Relaxed structures: In0.9375Ga0.0625Sb/In0.8125Al0.1875Sb on In0.8125Al0.1875Sb(001)

Each layer is strained to the substrate's lattice, and an alloy is one quasirandom cell.

A superlattice of the two layers (Al5GaIn42Sb48), relaxed in r2SCAN:
96
Lattice="9.1344 0 0 0 9.1344 0 0 0 38.9739" pbc="T T T"
In 4.581 4.589 0.834
In 9.12 4.586 0.816
In 4.581 9.114 0.822
In 9.12 9.114 0.782
Sb 2.274 9.126 2.442
Sb 6.861 0 2.465
Sb 2.278 4.575 2.457
Sb 6.856 4.567 2.482
In 2.28 2.279 4.113
In 6.854 2.279 4.116
In 2.28 6.855 4.103
In 6.855 6.855 4.109
Sb 0.001 6.853 5.748
Sb 4.567 6.853 5.741
Sb 4.578 2.281 5.77
Sb 9.123 2.282 5.777
In 4.589 4.584 7.405
In 9.113 4.584 7.408
In 4.589 9.117 7.407
In 9.113 9.118 7.411
Sb 2.284 -0.001 9.015
Sb 2.284 4.567 9.016
Sb 6.851 4.661 9.1
Sb 6.85 9.041 9.099
In 6.852 2.282 10.65
Ga 6.852 6.853 10.65
In 2.282 2.282 10.652
In 2.283 6.852 10.654
Sb 4.662 6.852 12.198
Sb 9.04 6.858 12.206
Sb 0 2.276 12.292
Sb 4.568 2.282 12.283
In 4.584 4.589 13.886
In 9.117 4.589 13.888
In 4.584 9.112 13.892
In 9.117 9.112 13.917
Sb 2.284 4.579 15.517
Sb 6.851 4.567 15.547
Sb 2.299 9.123 15.544
Sb 6.835 0 15.573
In 2.303 2.296 17.192
In 6.832 2.295 17.202
In 2.302 6.839 17.19
In 6.832 6.839 17.197
Sb 9.127 2.273 18.825
Sb 0.001 6.86 18.803
Sb 4.576 2.372 18.893
Sb 4.566 6.764 18.871
Al 4.584 4.583 20.43
In 9.116 4.58 20.438
In 4.583 9.122 20.436
In 9.112 9.12 20.476
Sb 2.373 4.57 21.948
Sb 6.761 4.652 22.026
Sb 2.3 0.001 22.066
Sb 6.826 9.047 22.142
In 2.322 2.322 23.646
In 6.816 2.316 23.642
In 2.316 6.816 23.65
Al 6.815 6.815 23.646
Sb 0.001 2.291 25.231
Sb 9.047 6.836 25.154
Sb 4.57 2.372 25.339
Sb 4.653 6.762 25.26
Al 4.582 4.585 26.847
In 9.122 4.584 26.847
In 4.58 9.116 26.848
In 9.12 9.112 26.845
Sb 2.373 4.578 28.38
Sb 6.763 4.567 28.403
Sb 6.841 0 28.508
Sb 2.292 9.127 28.484
In 2.321 2.321 30.095
In 6.817 2.32 30.099
In 2.32 6.816 30.09
In 6.815 6.815 30.095
Sb 9.127 2.3 31.701
Sb 0.001 6.832 31.677
Sb 4.579 2.374 31.813
Sb 4.567 6.762 31.791
In 9.116 4.58 33.349
In 4.585 9.123 33.346
In 9.112 9.12 33.317
Al 4.585 4.583 33.353
Sb 2.274 0.002 34.937
Sb 2.37 4.57 34.866
Sb 6.765 4.653 34.944
Sb 6.856 9.048 35.015
In 2.3 2.307 36.54
In 6.836 2.303 36.537
In 2.297 6.831 36.543
Al 6.837 6.832 36.538
Sb 4.655 6.85 38.112
Sb 9.047 6.83 38.079
Sb 0.001 2.301 38.157
Sb 4.568 2.285 38.193
